Relaxed structures: Fm-3m Pt(111) on F-43m TiPtGe(110)

11 cells of Pt(111) on 3 of TiPtGe(110), with [2-31] along [1-1-2]; the film is strained by +4.0% and −2.5% in the plane and −0.9% along its normal. The learned potential PET-MAD placed the film on the substrate, for up to three pairs of terminations. DFT then relaxed up to 6 Å on each side of the interface, with the rest of the substrate held and the rest of the film rigid, and the same atoms of each slab alone.

The interface (Ge33Pt99Ti33), relaxed in r2SCAN+rVV10:
165
Lattice="4.1981 5.937 0 -8.3962 5.937 0 0 0 48" pbc="T T F"
Ge -4.197 2.986 6.783
Ge 0.001 2.986 6.783
Ge -4.197 8.923 6.783
Pt -2.098 4.435 6.949
Pt 2.1 4.435 6.949
Ti -4.196 5.911 6.876
Ti 0.002 5.911 6.876
Pt -2.098 10.372 6.949
Ti -4.196 11.848 6.876
Pt -0.002 1.472 8.94
Ti -2.098 2.956 8.905
Ge -6.296 5.959 8.944
Ge -2.098 5.959 8.944
Ge 2.1 5.959 8.944
Pt -4.2 7.409 8.94
Pt -0.002 7.409 8.94
Ti -6.296 8.893 8.905
Ti -2.098 8.893 8.905
Ti 0.001 0.004 11.024
Ge -4.198 2.973 11.024
Ge 0 2.973 11.024
Pt -6.299 4.459 11.009
Pt -2.101 4.459 11.009
Pt 2.098 4.459 11.009
Ti -4.197 5.941 11.024
Ti 0.001 5.941 11.024
Ge -4.198 8.91 11.024
Pt 0 1.484 13.108
Ti -2.099 2.969 13.108
Ti 2.099 2.969 13.108
Ge -6.297 5.937 13.108
Ge -2.099 5.937 13.108
Ge 2.099 5.937 13.108
Pt -4.198 7.421 13.108
Pt 0 7.421 13.108
Ti -2.099 8.905 13.108
Ti 0 0 15.207
Ge -4.198 2.969 15.207
Ge 0 2.969 15.207
Pt -6.297 4.453 15.207
Pt -2.099 4.453 15.207
Pt 2.099 4.453 15.207
Ti -4.198 5.937 15.207
Ti 0 5.937 15.207
Ge -4.198 8.905 15.207
Pt 0 1.484 17.306
Ti -2.099 2.969 17.306
Ti 2.099 2.969 17.306
Ge -6.297 5.937 17.306
Ge -2.099 5.937 17.306
Ge 2.099 5.937 17.306
Pt -4.198 7.421 17.306
Pt 0 7.421 17.306
Ti -2.099 8.905 17.306
Ti 0 0 19.405
Ge -4.198 2.969 19.405
Ge 0 2.969 19.405
Pt -6.297 4.453 19.405
Pt -2.099 4.453 19.405
Pt 2.099 4.453 19.405
Ti -4.198 5.937 19.405
Ti 0 5.937 19.405
Ge -4.198 8.905 19.405
Pt 0 1.484 21.504
Ti -2.099 2.969 21.504
Ti 2.099 2.969 21.504
Ge -6.297 5.937 21.504
Ge -2.099 5.937 21.504
Ge 2.099 5.937 21.504
Pt -4.198 7.421 21.504
Pt 0 7.421 21.504
Ti -2.099 8.905 21.504
Ge -4.205 2.977 23.582
Ge 0.014 2.969 23.589
Pt -6.296 4.457 23.616
Pt -2.1 4.455 23.572
Pt 2.107 4.452 23.604
Ti -8.388 5.938 23.612
Ti 0.001 5.934 23.592
Ti -4.204 5.95 23.623
Ge -4.197 8.901 23.609
Ti -2.086 2.918 25.617
Pt 0.04 1.48 25.693
Ti 2.118 3.003 25.727
Ge -2.109 5.931 25.654
Ge 2.104 5.958 25.683
Pt -4.207 7.432 25.74
Pt -0.016 7.415 25.663
Ti -2.108 8.899 25.71
Ge -6.287 5.903 25.757
Pt -2.061 4.358 27.588
Ge 0.047 3.042 27.722
Pt 2.085 4.581 27.733
Ge -4.135 2.955 27.758
Pt -2.088 10.301 27.78
Ti 0.047 0.139 27.944
Ti -4.148 5.923 27.869
Ti -0.092 6.019 27.865
Ge -4.242 8.845 27.909
Pt 0.685 2.059 29.843
Pt -2.243 5.919 29.811
Pt 2.592 6.421 29.843
Pt -5.021 6.989 29.875
Pt -0.001 7.551 29.86
Pt -2.67 8.584 29.889
Pt -1.893 3.18 29.985
Pt -4.542 4.329 29.962
Pt 0.417 4.785 30.036
Pt -7.274 5.356 30.077
Pt -5.352 9.632 30.056
Pt -2.98 4.432 32.217
Pt -0.682 6.053 32.218
Pt -3.311 7.145 32.17
Pt 1.6 7.66 32.212
Pt -1.074 8.75 32.223
Pt 0.059 0.651 32.263
Pt -0.323 3.338 32.265
Pt 1.996 4.962 32.291
Pt -5.591 5.535 32.256
Pt -6.072 8.195 32.259
Pt -3.734 9.821 32.282
Pt -1.006 1.873 34.483
Pt -3.661 2.965 34.473
Pt 1.282 3.498 34.5
Pt -1.376 4.583 34.475
Pt 3.599 5.108 34.501
Pt -4.006 5.668 34.46
Pt 0.918 6.205 34.473
Pt -6.703 6.731 34.477
Pt -1.741 7.277 34.459
Pt -4.416 8.343 34.474
Pt -2.114 9.976 34.483
Pt 0.644 2.028 36.694
Pt -2.027 3.107 36.694
Pt -4.699 4.187 36.694
Pt 0.262 4.726 36.694
Pt -7.371 5.266 36.694
Pt -2.409 5.806 36.694
Pt 2.552 6.346 36.694
Pt -5.081 6.885 36.694
Pt -0.119 7.425 36.694
Pt -2.791 8.505 36.694
Pt -5.462 9.584 36.694
Pt -0.022 0.552 38.919
Pt -0.404 3.251 38.919
Pt -3.075 4.33 38.919
Pt 1.886 4.87 38.919
Pt -5.747 5.41 38.919
Pt -0.786 5.95 38.919
Pt -3.457 7.029 38.919
Pt 1.504 7.569 38.919
Pt -6.129 8.109 38.919
Pt -1.167 8.648 38.919
Pt -3.839 9.728 38.919
Pt -1.072 1.769 41.179
Pt -3.743 2.848 41.179
Pt 1.218 3.388 41.179
Pt -1.453 4.467 41.179
Pt 3.508 5.007 41.179
Pt -4.125 5.547 41.179
Pt 0.837 6.086 41.179
Pt -6.796 6.626 41.179
Pt -1.835 7.166 41.179
Pt -4.506 8.245 41.179
Pt -2.217 9.864 41.179

The strained slab of Fm-3m Pt(111) alone (Pt66), relaxed in r2SCAN+rVV10:
66
Lattice="4.1981 5.937 0 -8.3962 5.937 0 0 0 25.6" pbc="T T F"
Pt 0.766 2.138 7.253
Pt -1.905 3.217 7.254
Pt -4.577 4.296 7.253
Pt 0.386 4.837 7.254
Pt -7.251 5.376 7.253
Pt -2.288 5.915 7.253
Pt 2.677 6.455 7.253
Pt -4.959 6.995 7.254
Pt 0.002 7.534 7.254
Pt -2.669 8.615 7.254
Pt -5.342 9.693 7.253
Pt 0.094 0.646 9.501
Pt -0.287 3.345 9.5
Pt -2.96 4.424 9.501
Pt 2.002 4.964 9.501
Pt -5.631 5.503 9.5
Pt -0.67 6.043 9.5
Pt -3.342 7.123 9.501
Pt 1.621 7.662 9.5
Pt -6.013 8.202 9.501
Pt -1.052 8.742 9.5
Pt -3.723 9.821 9.501
Pt -0.958 1.872 11.705
Pt -3.63 2.951 11.705
Pt 1.332 3.491 11.705
Pt -1.34 4.571 11.705
Pt -4.011 5.65 11.705
Pt 0.95 6.19 11.705
Pt -6.682 6.729 11.705
Pt -1.721 7.269 11.705
Pt -4.392 8.349 11.705
Pt -2.103 9.968 11.705
Pt -4.775 11.047 11.705
Pt 0.661 2.02 13.913
Pt -2.011 3.099 13.913
Pt -4.682 4.179 13.913
Pt 0.279 4.718 13.913
Pt -7.354 5.258 13.913
Pt -2.392 5.798 13.913
Pt 2.569 6.338 13.913
Pt -5.064 6.877 13.913
Pt -0.103 7.417 13.913
Pt -2.774 8.497 13.913
Pt -5.446 9.576 13.913
Pt -0.006 0.545 16.137
Pt -0.387 3.243 16.137
Pt -3.059 4.323 16.137
Pt 1.903 4.862 16.137
Pt -5.73 5.402 16.137
Pt -0.769 5.942 16.137
Pt -3.44 7.021 16.137
Pt 1.521 7.561 16.137
Pt -6.112 8.101 16.137
Pt -1.151 8.64 16.137
Pt -3.822 9.72 16.137
Pt -1.055 1.761 18.398
Pt -3.726 2.84 18.398
Pt 1.235 3.38 18.398
Pt -1.436 4.459 18.398
Pt 3.525 4.999 18.398
Pt -4.108 5.539 18.398
Pt 0.853 6.078 18.398
Pt -6.779 6.618 18.398
Pt -1.818 7.158 18.398
Pt -4.49 8.237 18.398
Pt -2.2 9.857 18.398
